Relaxed point defects in Nb12Al3C8 (P63/mcm)

Each is one defect in a periodic cell, named by the atoms that it adds and removes. Nearby atoms may have rearranged, and its site needn't be the most stable one. Unless it was free, the lattice is the bulk crystal's, which may come from another functional.

One interstitial H atom (Al6C16HNb24), relaxed in r2SCAN with the lattice free:
47
Lattice="2.7155 4.7034 0 2.7155 -4.7034 0 0 0 -24.2095" pbc="T T T"
C 2.73 -1.547 -24.201
H 0.015 0.021 -24.201
C 2.73 1.588 -24.201
Nb 1.791 -3.057 -22.88
Nb 1.892 0.021 -22.88
Nb 1.791 3.098 -22.88
C 0.926 -1.558 -21.594
C 3.623 0.021 -21.594
C 0.926 1.599 -21.594
Nb 2.73 -1.547 -20.365
Nb 0.015 0.021 -20.422
Nb 2.73 1.588 -20.365
Al 1.845 -3.149 -18.149
Al 1.785 0.021 -18.149
Al 1.845 3.191 -18.149
Nb 2.73 -1.547 -15.944
Nb 0.015 0.021 -15.863
Nb 2.73 1.588 -15.944
C 0.927 -1.56 -14.7
C 3.621 0.021 -14.7
C 0.927 1.601 -14.7
Nb 1.782 -3.041 -13.421
Nb 1.91 0.021 -13.421
Nb 1.782 3.082 -13.421
C 2.73 -1.547 -12.096
C 2.73 1.588 -12.096
Nb 0.962 -1.621 -10.771
Nb 3.55 0.021 -10.771
Nb 0.962 1.662 -10.771
C 1.818 -3.103 -9.492
C 1.839 0.021 -9.492
C 1.818 3.144 -9.492
Nb 0.015 0.021 -8.329
Nb 2.73 -1.547 -8.248
Nb 2.73 1.588 -8.248
Al 0.9 -1.513 -6.043
Al 3.675 0.021 -6.043
Al 0.9 1.554 -6.043
Nb 2.73 -1.547 -3.827
Nb 0.015 0.021 -3.77
Nb 2.73 1.588 -3.827
C 1.819 -3.104 -2.598
C 1.837 0.021 -2.598
C 1.819 3.145 -2.598
Nb 0.953 -1.605 -1.312
Nb 3.568 0.021 -1.312
Nb 0.953 1.646 -1.312
